Relaxed structures from a DFT study of interstitial H in amorphous Ga2O3

They can include metastable forms and reference structures, such as a clean host or a free molecule. Learned potentials proposed many of the starting structures, and made any amorphous part.

A periodic cell (Ga72HO108, charge +1), relaxed in HSE06:
181
Lattice="12.7443 0 0 0 12.7443 0 0 0 12.7443" pbc="T T T"
O 3.379 11.119 0.213
Ga 7.82 12.076 0.154
O 4.302 3.758 0.513
O 8.821 10.522 0.507
O 10.807 3.836 0.646
O 0.828 12.296 0.649
Ga 1.643 10.647 0.686
O 6.155 11.336 0.697
O 0.742 2.422 0.822
O 1.635 5.183 0.892
O 7.796 5.352 0.867
O 5.165 6.317 0.889
Ga 8.1 7.13 0.861
Ga 11.706 12.22 0.883
Ga 8.747 3.71 1.019
Ga 5.985 4.567 1.086
O 9.7 8.103 1.138
Ga 5.925 9.553 1.129
Ga 1.954 1.134 1.203
O 12.662 7.371 1.301
O 6.92 3.001 1.379
O 8.21 0.526 1.478
Ga 11.892 2.686 1.56
Ga 4.462 11.851 1.595
Ga 2.893 4.051 1.67
O 11.392 10.558 1.724
O 11.118 0.973 1.797
O 7.002 8.288 1.852
O 3.085 7.684 2.033
Ga 1.522 6.657 2.132
Ga 11.023 7.186 2.116
Ga 9.654 9.862 2.075
O 5.163 0.646 2.26
Ga 6.814 1.463 2.321
O 1.455 9.854 2.342
O 4.65 10.168 2.425
O 2.768 2.456 2.47
O 9.284 2.98 2.619
O 2.737 12.686 2.592
O 10.13 5.809 2.693
Ga 4.572 6.528 2.681
Ga 9.438 1.044 2.88
O 5.637 4.963 2.967
O 3.02 5.371 3.036
Ga 3.122 9.27 2.969
O 12.033 3.625 3.192
Ga 12.497 9.998 3.209
O 10.965 8.631 3.313
Ga 3.98 1.487 3.435
O 8.3 9.973 3.434
Ga 10.287 4.232 3.506
O 10.012 12.08 3.61
O 0.058 11.733 3.737
Ga 7.039 8.551 3.812
O 7.745 1.098 3.881
O 0.876 6.609 3.925
O 5.338 7.741 3.883
Ga 1.657 12.633 4.176
O 5.513 2.254 4.263
O 8.378 7.326 4.282
Ga 11.542 0.101 4.522
O 10.48 1.699 4.521
Ga 5.659 4.058 4.543
Ga 0.196 2.962 4.616
O 0.37 1.181 4.667
O 3.088 9.154 4.739
Ga 2.252 5.524 4.818
Ga 9.951 8.168 4.849
Ga 8.959 11.157 4.775
O 3.033 1.274 5.034
O 1.808 3.724 5.016
O 0.069 9.382 4.997
O 9.475 4.531 5.146
H 9.878 1.643 5.279
Ga 6.691 0.936 5.366
O 2.466 11.599 5.439
Ga 8.21 5.875 5.488
Ga 0.112 7.379 5.463
Ga 4.552 8.227 5.592
O 9.998 9.846 5.565
O 6.696 4.957 5.75
O 3.345 6.743 5.677
O 6.412 9.341 5.652
O 4.266 4.262 5.793
O 11.061 7.052 5.839
O 5.338 12.363 5.772
O 7.85 12.057 5.894
O 12.043 3.648 6.086
Ga 1.904 9.903 6.063
Ga 3.092 2.87 6.176
O 11.105 12.111 6.213
Ga 3.637 0.019 6.415
Ga 11.691 10.283 6.401
O 1.084 5.855 6.475
Ga 6.459 11.018 6.508
Ga 10.289 3.714 6.604
O 8.554 7.145 6.825
O 5.659 7.216 6.821
O 6.948 1.98 6.869
O 1.032 8.247 6.876
O 9.819 2.026 7.11
Ga 5.134 5.423 7.067
O 3.413 9.144 7.181
O 0.571 10.79 7.236
O 4.052 1.69 7.298
Ga 0.549 4.316 7.279
Ga 2.517 7.101 7.348
Ga 7.128 8.261 7.32
Ga 10.814 0.476 7.649
O 2.083 3.373 7.714
Ga 10.246 6.907 7.706
O 11.191 9.031 7.744
O 9.737 4.975 7.818
O 8.116 9.925 7.833
O 2.876 11.983 8.012
Ga 8.192 1.494 8.167
Ga 5.496 2.293 8.23
O 3.644 5.851 8.188
O 5.643 10.772 8.163
O 12.508 0.804 8.313
O 5.718 4.152 8.392
Ga 3.839 10.425 8.449
Ga 0.033 8.185 8.486
Ga 0.997 12.085 8.456
O 11.909 6.544 8.577
O 9.336 0.16 8.724
O 12.338 3.849 8.768
Ga 9.781 9.717 8.861
O 6.448 0.944 9.1
O 1.869 7.367 9.153
O 6.665 8.287 9.217
O 9.555 7.78 9.258
Ga 8.928 4.445 9.383
Ga 7.024 10.118 9.446
O 10.952 11.175 9.44
O 8.193 2.787 9.521
Ga 2.634 3.123 9.468
Ga 12.539 2.196 9.714
O 7.603 5.617 9.828
O 0.407 9.313 9.846
O 4.256 2.544 10.032
Ga 11.898 5.297 9.976
Ga 3.143 6.159 9.964
O 1.56 1.754 10.062
Ga 5.98 4.775 10.129
Ga 7.981 7.369 10.113
O 3.497 9.655 10.099
O 1.027 11.858 10.333
Ga 5.656 0.036 10.432
O 8.705 10.093 10.392
O 3.918 12.217 10.521
Ga 10.05 12.677 10.521
O 10.986 1.688 10.583
O 2.272 4.62 10.553
O 10.236 4.792 10.592
Ga 2.006 8.691 10.592
O 4.898 6.137 10.698
Ga 12.181 10.672 10.763
O 6.143 11.023 10.797
Ga 2.348 0.324 10.985
O 12.523 3.747 11.215
Ga 7.521 2.112 11.253
O 8.383 0.223 11.357
O 12.743 6.393 11.359
O 6.24 3.617 11.493
Ga 4.427 10.523 11.464
Ga 10.661 3.255 11.641
O 2.775 7.259 11.559
O 11.179 9.111 11.659
O 5.982 1.132 11.894
Ga 4.625 2.473 11.92
Ga 1.013 4.881 11.949
O 8.132 7.845 11.878
Ga 9.36 9.303 11.947
O 11.205 11.909 11.88
O 8.89 2.87 12.148
Ga 4.496 7.195 12.198
O 1.093 9.366 12.224
Ga 12.5 8.001 12.282
O 3.08 1.255 12.442
O 5.07 8.939 12.366

A periodic cell (Ga72HO108, charge +1), relaxed in r2SCAN:
181
Lattice="12.7443 0 0 0 12.7443 0 0 0 12.7443" pbc="T T T"
O 3.417 11.166 0.214
Ga 7.885 12.072 0.244
O 4.305 3.743 0.528
O 8.911 10.514 0.636
Ga 1.68 10.655 0.649
O 0.897 12.337 0.559
O 10.83 3.983 0.672
Ga 8.047 7.108 0.75
O 9.803 7.719 0.665
O 6.222 11.309 0.735
Ga 11.767 12.306 0.798
O 0.589 2.31 0.905
O 1.61 5.151 0.869
O 7.804 5.332 0.896
O 5.183 6.312 0.865
Ga 8.756 3.714 1.054
Ga 6.001 4.543 1.054
Ga 5.986 9.516 1.122
Ga 2.013 1.077 1.196
O 12.692 7.423 1.272
O 6.964 2.985 1.415
O 8.254 0.518 1.587
O 11.517 10.669 1.646
Ga 4.535 11.813 1.613
O 11.045 0.99 1.699
Ga 11.682 2.737 1.714
Ga 2.908 4.069 1.674
O 7.063 8.261 1.857
Ga 10.979 7.296 1.971
O 3.086 7.674 2
Ga 1.511 6.65 2.111
O 5.183 0.654 2.21
O 1.499 9.91 2.323
Ga 9.69 10.38 2.343
Ga 6.842 1.469 2.409
O 2.718 2.437 2.416
O 4.687 10.134 2.434
O 9.425 3.085 2.645
O 2.754 12.681 2.611
Ga 4.588 6.536 2.669
O 5.647 4.971 2.945
Ga 9.512 1.072 3.031
O 3.031 5.357 3.029
Ga 3.14 9.254 2.961
O 10.691 8.825 3.076
Ga 12.537 10.105 3.144
O 12.086 3.708 3.247
O 10.433 6.129 3.174
Ga 3.99 1.484 3.385
O 8.092 10.104 3.523
Ga 10.339 4.388 3.591
O 9.968 11.892 3.576
O 0.081 11.829 3.747
Ga 6.998 8.598 3.823
O 0.891 6.595 3.9
O 5.305 7.77 3.895
O 7.814 1.147 3.961
O 5.551 2.251 4.17
Ga 1.698 12.674 4.247
O 8.269 7.314 4.308
O 10.681 1.644 4.405
Ga 5.618 4.049 4.515
Ga 9.95 8.055 4.646
Ga 11.594 0.119 4.668
Ga 0.039 2.847 4.713
O 3.023 9.098 4.727
Ga 2.217 5.46 4.793
O 12.668 9.333 4.864
Ga 8.919 11.118 4.925
O 3.088 1.274 4.998
O 1.707 3.676 4.987
O 0.47 1.123 5.061
O 9.371 4.52 5.169
Ga 6.752 0.954 5.431
Ga 0.076 7.374 5.389
O 2.554 11.582 5.427
Ga 8.122 5.885 5.522
O 9.924 9.699 5.536
Ga 4.509 8.223 5.633
O 3.321 6.697 5.668
O 4.208 4.224 5.754
O 6.62 4.941 5.757
O 11.027 7.062 5.808
O 6.365 9.355 5.755
O 5.365 12.399 5.797
O 7.867 12.099 6.026
Ga 3.005 2.854 6.141
Ga 1.964 9.919 6.092
O 11.941 3.637 6.169
O 10.951 12.011 6.225
Ga 11.616 10.203 6.328
Ga 3.661 0.04 6.434
O 1.028 5.828 6.461
Ga 10.151 3.618 6.585
Ga 6.443 11.048 6.576
O 1.04 8.256 6.787
O 6.934 2.047 6.899
O 8.465 7.084 6.907
O 5.604 7.198 6.853
Ga 5.104 5.394 7.047
O 0.53 10.795 7.129
O 3.445 9.22 7.171
O 4.008 1.718 7.309
O 9.777 1.997 7.27
Ga 0.467 4.315 7.316
Ga 2.431 6.965 7.305
Ga 7.078 8.275 7.334
Ga 10.722 0.398 7.681
O 2.007 3.349 7.679
Ga 10.204 6.944 7.653
O 11.169 9.015 7.733
O 9.774 4.939 7.855
O 8.147 9.931 7.891
O 2.841 12.001 8.012
Ga 8.148 1.487 8.229
Ga 5.467 2.316 8.238
O 3.582 5.737 8.163
O 5.659 10.835 8.242
O 12.439 0.788 8.293
O 5.75 4.173 8.398
Ga 0.046 8.234 8.407
Ga 0.947 12.082 8.394
O 11.912 6.586 8.462
Ga 3.854 10.472 8.473
O 9.242 0.09 8.784
Ga 9.799 9.714 8.914
O 12.462 3.929 8.963
O 6.41 0.928 9.076
O 1.864 7.349 9.103
O 6.641 8.31 9.222
O 9.577 7.754 9.3
Ga 2.617 3.126 9.414
Ga 8.955 4.421 9.417
O 10.983 11.188 9.379
Ga 7.075 10.128 9.507
O 8.154 2.787 9.6
Ga 12.533 2.154 9.722
O 0.438 9.324 9.788
Ga 11.826 5.46 9.886
O 7.651 5.605 9.918
Ga 3.151 6.141 9.934
O 1.576 1.708 9.966
O 4.26 2.599 10.01
Ga 6.005 4.776 10.142
Ga 7.961 7.388 10.117
O 3.522 9.643 10.099
O 1.024 11.845 10.284
Ga 5.693 0.024 10.449
O 2.268 4.607 10.535
O 8.768 10.101 10.483
O 3.939 12.212 10.508
Ga 10.015 12.671 10.534
O 10.95 1.701 10.564
O 10.312 4.759 10.619
Ga 2.021 8.684 10.551
O 4.903 6.149 10.668
Ga 12.194 10.684 10.72
Ga 2.352 0.303 10.926
O 6.173 11.019 10.856
Ga 7.532 2.128 11.341
O 12.703 6.365 11.317
O 8.372 0.227 11.429
O 12.682 3.426 11.501
O 2.752 7.23 11.531
Ga 4.443 10.515 11.472
O 6.245 3.663 11.568
O 11.224 9.157 11.605
Ga 10.721 3.253 11.691
O 11.23 11.947 11.826
O 5.959 1.158 11.898
Ga 4.605 2.494 11.897
Ga 1.006 4.898 11.891
O 7.881 7.977 11.856
Ga 9.398 9.231 12.066
O 8.949 2.851 12.204
Ga 4.485 7.192 12.183
O 1.135 9.372 12.187
Ga 12.507 8.026 12.255
O 3.007 1.336 12.376
O 5.026 8.939 12.4
H 0.437 2.601 12.685

A periodic cell (Ga72HO108, charge +1), relaxed in HSE06:
181
Lattice="12.7443 0 0 0 12.7443 0 0 0 12.7443" pbc="T T T"
O 3.431 11.163 0.217
Ga 7.901 12.067 0.242
O 4.319 3.751 0.516
O 8.924 10.508 0.638
O 0.902 12.323 0.57
O 10.812 3.939 0.676
Ga 8.057 7.09 0.742
O 9.803 7.709 0.668
Ga 1.693 10.65 0.651
O 6.242 11.291 0.732
Ga 11.774 12.29 0.805
O 0.568 2.285 0.902
O 1.621 5.156 0.863
O 7.791 5.32 0.894
O 5.16 6.313 0.874
Ga 8.735 3.691 1.041
Ga 5.993 4.552 1.089
Ga 5.987 9.501 1.115
Ga 2.012 1.079 1.191
O 12.684 7.413 1.278
O 6.943 2.985 1.419
O 8.236 0.522 1.579
Ga 4.568 11.802 1.594
O 11.037 0.961 1.709
Ga 11.665 2.702 1.718
Ga 2.925 4.083 1.663
O 11.523 10.659 1.664
O 7.062 8.243 1.842
Ga 10.971 7.286 1.98
O 3.071 7.68 2.028
Ga 1.505 6.649 2.114
O 5.167 0.64 2.22
O 1.511 9.923 2.331
Ga 9.695 10.361 2.345
Ga 6.82 1.464 2.4
O 2.728 2.452 2.393
O 4.69 10.128 2.418
O 9.394 3.071 2.636
O 2.727 12.711 2.626
Ga 4.573 6.546 2.673
Ga 9.48 1.053 3.028
O 5.632 4.982 2.957
O 3.025 5.364 3.025
Ga 3.145 9.263 2.974
O 10.421 6.093 3.145
O 10.669 8.807 3.078
O 12.059 3.675 3.248
Ga 12.551 10.116 3.151
Ga 3.968 1.485 3.383
O 8.084 10.073 3.521
Ga 10.316 4.364 3.576
O 9.939 11.872 3.565
Ga 7.004 8.567 3.802
O 0.067 11.828 3.769
O 7.774 1.119 3.948
O 0.888 6.6 3.906
O 5.305 7.775 3.892
O 5.528 2.259 4.162
Ga 1.681 12.686 4.245
O 8.277 7.309 4.321
O 10.619 1.621 4.403
Ga 5.62 4.048 4.519
Ga 11.578 0.136 4.657
Ga 0.076 2.886 4.71
Ga 9.943 8.079 4.663
O 3.052 9.137 4.742
Ga 2.219 5.485 4.793
O 12.646 9.33 4.859
Ga 8.893 11.103 4.907
O 0.449 1.151 5.007
O 3.077 1.295 5.008
O 1.727 3.703 4.995
O 9.384 4.518 5.171
Ga 6.741 0.936 5.432
Ga 0.075 7.391 5.391
O 2.53 11.609 5.439
Ga 8.134 5.877 5.526
O 9.923 9.719 5.54
Ga 4.52 8.232 5.639
O 3.308 6.724 5.665
O 4.218 4.243 5.758
O 6.633 4.931 5.753
O 11.027 7.078 5.807
O 6.352 9.348 5.775
O 5.35 12.396 5.803
O 7.845 12.076 6.011
Ga 3.026 2.871 6.148
Ga 1.987 9.936 6.116
O 11.962 3.634 6.175
O 10.981 12.026 6.227
Ga 11.623 10.217 6.326
Ga 3.651 0.055 6.431
O 1.029 5.837 6.471
Ga 10.171 3.627 6.581
Ga 6.422 11.041 6.577
O 5.611 7.188 6.844
O 1.044 8.266 6.784
O 6.931 2.014 6.906
O 8.47 7.082 6.904
Ga 5.113 5.393 7.051
O 0.538 10.789 7.145
O 3.453 9.241 7.183
O 4.021 1.725 7.306
O 9.788 2.012 7.263
Ga 0.484 4.319 7.32
Ga 2.428 6.969 7.305
Ga 7.081 8.271 7.331
Ga 10.733 0.42 7.667
O 2.02 3.354 7.683
Ga 10.21 6.943 7.651
O 11.174 9.035 7.731
O 9.791 4.945 7.851
O 8.143 9.925 7.9
O 2.84 12.011 8.011
Ga 8.164 1.497 8.225
Ga 5.472 2.311 8.248
O 3.59 5.755 8.159
O 12.443 0.789 8.303
O 5.66 10.848 8.25
O 5.744 4.169 8.398
Ga 0.045 8.254 8.402
Ga 0.949 12.085 8.399
O 11.912 6.606 8.473
Ga 3.856 10.491 8.485
O 9.266 0.112 8.779
Ga 9.792 9.712 8.913
O 12.48 3.94 8.967
O 6.429 0.958 9.116
O 1.873 7.36 9.098
O 6.646 8.303 9.215
O 9.579 7.756 9.287
Ga 2.614 3.129 9.422
Ga 8.97 4.431 9.411
O 10.963 11.179 9.404
Ga 7.072 10.118 9.506
O 8.179 2.797 9.582
Ga 12.536 2.164 9.727
O 0.43 9.313 9.808
Ga 11.838 5.469 9.887
O 7.661 5.609 9.904
Ga 3.157 6.146 9.927
O 1.571 1.715 9.972
O 4.248 2.587 10.01
Ga 6.019 4.78 10.133
Ga 7.97 7.392 10.108
O 3.512 9.658 10.102
O 1.025 11.847 10.283
Ga 5.689 0.021 10.454
O 2.269 4.617 10.529
O 8.755 10.068 10.485
O 3.938 12.212 10.509
Ga 10.03 12.676 10.533
O 10.962 1.704 10.572
O 10.326 4.758 10.61
Ga 2.023 8.683 10.55
O 4.908 6.139 10.666
Ga 12.187 10.681 10.723
O 6.164 11.016 10.847
Ga 2.355 0.309 10.92
Ga 7.529 2.121 11.309
O 12.71 6.367 11.322
O 8.387 0.217 11.427
O 12.684 3.436 11.509
O 6.248 3.636 11.524
O 2.77 7.234 11.516
Ga 4.444 10.51 11.47
O 11.23 9.157 11.627
Ga 10.717 3.254 11.688
O 11.243 11.95 11.83
O 5.963 1.151 11.899
Ga 4.619 2.495 11.889
Ga 1.011 4.9 11.888
O 7.898 7.953 11.851
Ga 9.401 9.221 12.069
O 8.935 2.853 12.183
Ga 4.495 7.185 12.174
O 1.151 9.356 12.2
Ga 12.513 8.026 12.264
O 3.004 1.332 12.373
O 5.031 8.933 12.393
H 0.429 2.6 12.696

A periodic cell (Ga72HO108, charge +1), relaxed in r2SCAN:
181
Lattice="12.7443 0 0 0 12.7443 0 0 0 12.7443" pbc="T T T"
O 3.395 11.198 0.206
Ga 7.817 12.13 0.383
O 0.836 12.345 0.516
O 4.296 3.735 0.589
O 9.813 7.768 0.634
O 8.896 10.579 0.643
O 0.447 2.312 0.738
O 10.801 4.08 0.725
Ga 8.054 7.151 0.719
Ga 1.666 10.687 0.654
Ga 11.711 12.294 0.742
O 7.822 5.376 0.848
O 5.164 6.325 0.841
O 6.18 11.316 0.754
O 1.639 5.25 0.94
Ga 6.015 4.582 1.042
Ga 1.907 1.111 1.143
Ga 8.758 3.76 1.086
Ga 5.951 9.525 1.156
O 12.67 7.511 1.274
O 6.977 3.014 1.382
O 11.494 10.671 1.619
Ga 4.495 11.837 1.609
O 8.136 0.548 1.743
O 10.978 0.963 1.666
Ga 11.588 2.72 1.685
Ga 2.903 4.109 1.714
Ga 10.959 7.296 1.947
O 7.063 8.275 1.85
O 3.085 7.672 2.036
Ga 1.468 6.752 2.113
O 5.107 0.681 2.184
O 1.482 9.922 2.323
O 2.535 2.465 2.376
O 4.647 10.161 2.44
Ga 9.671 10.374 2.351
Ga 6.718 1.604 2.533
O 9.46 3.077 2.646
O 2.654 12.713 2.575
Ga 4.626 6.561 2.666
O 5.829 5.114 2.931
Ga 3.122 9.269 2.974
Ga 9.443 1.065 3.086
O 3.201 5.293 3.104
O 10.68 8.82 3.065
Ga 12.501 10.07 3.135
O 12.096 3.648 3.219
O 10.48 6.132 3.191
Ga 3.877 1.54 3.308
O 8.098 10.073 3.548
Ga 10.379 4.378 3.619
O 9.938 11.874 3.591
Ga 7.038 8.55 3.836
O 0.036 11.761 3.821
O 5.433 2.425 3.89
O 0.938 6.54 3.89
O 5.317 7.806 3.893
O 7.758 1.288 4.067
Ga 1.673 12.629 4.236
O 8.287 7.246 4.321
O 10.632 1.601 4.439
Ga 5.595 4.138 4.452
Ga 9.995 7.944 4.63
Ga 11.566 0.095 4.731
Ga 0.091 2.827 4.681
O 3.02 9.061 4.731
Ga 2.291 5.429 4.786
O 12.666 9.236 4.833
O 0.465 1.094 5.044
O 3.111 1.27 4.983
O 1.739 3.651 4.986
Ga 8.984 11.028 4.963
O 9.388 4.435 5.175
Ga 0.114 7.318 5.391
O 2.61 11.563 5.384
O 9.947 9.584 5.543
Ga 6.914 0.84 5.585
Ga 8.159 5.811 5.558
Ga 4.544 8.216 5.643
O 3.359 6.692 5.667
O 4.215 4.222 5.75
O 6.628 4.898 5.764
O 11.07 6.947 5.795
O 6.39 9.313 5.771
O 5.45 12.374 5.835
O 11.941 3.601 6.111
Ga 2.012 9.896 6.089
O 7.952 12.027 6.084
Ga 3.033 2.836 6.153
O 10.918 11.896 6.24
Ga 11.653 10.092 6.316
Ga 3.714 0.025 6.385
O 1.065 5.789 6.444
Ga 10.158 3.449 6.576
Ga 6.498 10.977 6.614
O 1.068 8.218 6.793
O 8.51 7.027 6.925
O 5.633 7.166 6.867
O 6.994 2.025 6.97
Ga 5.133 5.363 7.044
O 0.568 10.763 7.052
O 3.499 9.225 7.16
O 4.051 1.694 7.289
Ga 0.45 4.284 7.276
Ga 2.452 6.936 7.286
Ga 7.119 8.22 7.343
O 9.834 1.841 7.358
O 2.002 3.32 7.688
Ga 10.273 6.848 7.662
O 11.211 8.855 7.688
O 9.758 4.84 7.796
Ga 10.709 0.061 7.86
O 8.155 9.906 7.855
O 2.872 11.983 7.977
O 3.597 5.706 8.145
O 12.441 0.694 8.261
Ga 8.2 1.502 8.336
Ga 5.476 2.294 8.266
O 5.688 10.833 8.27
Ga 0.989 12.017 8.335
O 5.752 4.15 8.417
Ga 0.077 8.126 8.44
O 11.971 6.458 8.519
Ga 3.883 10.462 8.482
Ga 9.817 9.643 8.837
O 12.379 3.82 8.862
O 9.247 0.104 9.041
O 11.083 11.103 9.032
O 6.424 0.934 9.128
O 1.921 7.369 9.092
O 6.674 8.318 9.226
O 9.603 7.732 9.285
Ga 8.959 4.441 9.389
Ga 12.476 2.082 9.55
Ga 2.564 3.164 9.451
Ga 7.096 10.139 9.516
O 8.157 2.814 9.675
O 0.429 9.315 9.771
O 7.646 5.624 9.882
Ga 3.203 6.172 9.898
O 4.204 2.594 10.026
Ga 11.948 5.326 10
O 1.484 1.787 10.065
Ga 6.009 4.811 10.134
Ga 7.995 7.393 10.118
O 3.518 9.643 10.109
O 1.012 11.848 10.231
O 8.81 10.128 10.415
Ga 5.683 0.05 10.5
O 2.303 4.675 10.548
O 3.921 12.232 10.504
O 10.262 4.893 10.597
O 4.936 6.218 10.636
Ga 2.004 8.687 10.57
Ga 12.125 10.746 10.556
O 11.018 1.863 10.675
Ga 9.925 0.277 10.777
Ga 2.323 0.326 10.899
O 6.172 11.036 10.871
O 0.022 6.596 11.285
O 12.61 3.95 11.419
Ga 7.465 2.239 11.455
O 2.743 7.207 11.545
Ga 4.432 10.533 11.476
O 8.289 0.354 11.608
O 6.192 3.735 11.597
O 11.205 9.302 11.582
Ga 10.722 3.466 11.717
O 11.18 12.017 11.711
O 7.883 8.039 11.838
O 5.893 1.217 11.93
Ga 4.529 2.52 11.917
Ga 1.127 5.215 11.922
Ga 9.376 9.322 12.037
O 8.969 2.916 12.221
Ga 4.486 7.217 12.17
O 1.175 9.389 12.199
Ga 12.471 8.165 12.253
O 2.955 1.351 12.367
O 5.003 8.963 12.419
H 0.432 2.737 12.594

A periodic cell (Ga72HO108, charge +1), relaxed in HSE06:
181
Lattice="12.7443 0 0 0 12.7443 0 0 0 12.7443" pbc="T T T"
O 3.409 11.195 0.21
Ga 7.834 12.128 0.387
O 0.837 12.335 0.521
O 4.308 3.748 0.574
O 9.815 7.762 0.64
O 8.91 10.576 0.645
O 0.42 2.289 0.742
O 10.786 4.043 0.729
Ga 8.067 7.137 0.709
Ga 1.676 10.687 0.654
O 6.203 11.296 0.749
Ga 11.714 12.283 0.746
O 7.814 5.367 0.847
O 5.145 6.328 0.844
O 1.653 5.259 0.931
Ga 1.9 1.116 1.14
Ga 8.742 3.74 1.076
Ga 6.012 4.593 1.071
Ga 5.953 9.507 1.145
O 12.666 7.504 1.276
O 6.962 3.018 1.387
O 11.499 10.668 1.636
Ga 4.536 11.821 1.587
O 8.111 0.551 1.748
O 10.962 0.939 1.667
Ga 11.566 2.69 1.695
Ga 2.92 4.122 1.702
O 7.064 8.256 1.833
Ga 10.958 7.292 1.954
Ga 1.464 6.749 2.114
O 3.072 7.679 2.058
O 5.09 0.657 2.208
O 1.49 9.937 2.329
O 2.54 2.483 2.351
O 4.651 10.151 2.419
Ga 9.678 10.359 2.352
Ga 6.688 1.608 2.533
O 2.613 0.003 2.591
O 9.437 3.07 2.642
Ga 4.614 6.573 2.665
O 5.819 5.135 2.937
Ga 3.124 9.278 2.981
Ga 9.408 1.052 3.09
O 3.197 5.303 3.098
O 10.67 8.808 3.067
Ga 12.511 10.079 3.143
O 12.069 3.621 3.226
O 10.476 6.112 3.175
Ga 3.847 1.538 3.303
O 8.095 10.039 3.542
Ga 10.359 4.365 3.608
O 9.908 11.856 3.585
O 5.395 2.456 3.843
Ga 7.045 8.517 3.813
O 0.017 11.757 3.848
O 0.936 6.545 3.892
O 5.319 7.812 3.888
O 7.714 1.277 4.065
Ga 1.65 12.638 4.236
O 8.296 7.238 4.332
O 10.579 1.579 4.44
Ga 5.593 4.145 4.448
Ga 9.994 7.957 4.64
Ga 11.548 0.106 4.732
Ga 0.116 2.857 4.681
O 3.05 9.101 4.74
Ga 2.292 5.448 4.78
O 12.652 9.232 4.829
Ga 8.963 11.003 4.947
O 0.443 1.115 5.003
O 3.107 1.292 4.994
O 1.752 3.674 4.992
O 9.401 4.433 5.182
Ga 0.115 7.327 5.392
O 2.588 11.59 5.395
O 9.952 9.593 5.544
Ga 6.919 0.813 5.597
Ga 8.168 5.8 5.563
Ga 4.554 8.221 5.645
O 4.222 4.241 5.749
O 3.345 6.717 5.659
O 6.639 4.887 5.757
O 11.073 6.958 5.793
O 6.381 9.303 5.787
O 5.441 12.37 5.847
O 11.958 3.592 6.123
Ga 2.032 9.912 6.105
O 7.937 11.995 6.07
Ga 3.05 2.853 6.158
O 10.94 11.902 6.249
Ga 11.662 10.1 6.315
Ga 3.708 0.04 6.382
O 1.063 5.796 6.451
Ga 10.174 3.451 6.578
Ga 6.478 10.966 6.614
O 1.072 8.225 6.789
O 8.514 7.021 6.924
O 5.638 7.156 6.855
O 6.999 1.99 6.983
Ga 5.141 5.36 7.046
O 0.578 10.756 7.066
O 3.507 9.243 7.166
O 4.066 1.703 7.286
Ga 0.465 4.285 7.28
Ga 2.449 6.938 7.282
Ga 7.121 8.214 7.338
O 9.845 1.846 7.359
O 2.016 3.328 7.69
Ga 10.281 6.849 7.659
O 11.218 8.863 7.683
O 9.773 4.843 7.796
Ga 10.719 0.064 7.863
O 8.153 9.898 7.861
O 2.874 11.99 7.976
O 3.605 5.723 8.138
O 12.445 0.693 8.274
Ga 8.219 1.51 8.341
Ga 5.484 2.29 8.273
O 5.691 10.838 8.276
Ga 0.994 12.019 8.34
O 5.749 4.146 8.415
Ga 0.079 8.136 8.436
O 11.97 6.472 8.53
Ga 3.887 10.476 8.486
Ga 9.813 9.641 8.831
O 12.404 3.829 8.872
O 9.268 0.121 9.048
O 11.075 11.096 9.039
O 1.929 7.379 9.085
O 6.437 0.962 9.167
O 6.681 8.312 9.219
O 9.607 7.734 9.272
Ga 8.97 4.45 9.386
Ga 2.562 3.167 9.456
Ga 7.095 10.13 9.514
Ga 12.479 2.088 9.554
O 8.177 2.823 9.664
O 0.422 9.304 9.787
O 7.654 5.627 9.874
Ga 3.204 6.176 9.889
O 4.195 2.592 10.029
Ga 11.954 5.334 10.004
O 1.485 1.788 10.059
Ga 6.02 4.812 10.126
Ga 8.005 7.395 10.108
O 3.508 9.659 10.107
O 1.013 11.85 10.23
O 8.805 10.106 10.414
Ga 5.678 0.049 10.507
O 2.299 4.685 10.538
O 3.919 12.235 10.509
O 10.273 4.888 10.594
O 4.936 6.206 10.632
Ga 2.007 8.688 10.566
Ga 12.121 10.745 10.554
O 11.029 1.866 10.682
Ga 9.934 0.287 10.786
Ga 2.324 0.333 10.896
O 6.163 11.035 10.86
O 0.029 6.596 11.291
Ga 7.462 2.234 11.43
O 12.609 3.955 11.431
O 2.758 7.214 11.527
Ga 4.432 10.529 11.471
O 8.302 0.352 11.616
O 6.194 3.713 11.562
O 11.212 9.304 11.598
Ga 10.719 3.465 11.717
O 11.186 12.018 11.712
O 7.906 8.022 11.831
O 5.894 1.212 11.934
Ga 4.54 2.523 11.911
Ga 1.129 5.214 11.92
Ga 9.382 9.317 12.037
O 8.956 2.917 12.207
Ga 4.494 7.211 12.157
O 1.189 9.38 12.208
Ga 12.481 8.166 12.257
O 2.947 1.352 12.365
O 5.009 8.957 12.406
H 0.413 2.746 12.619
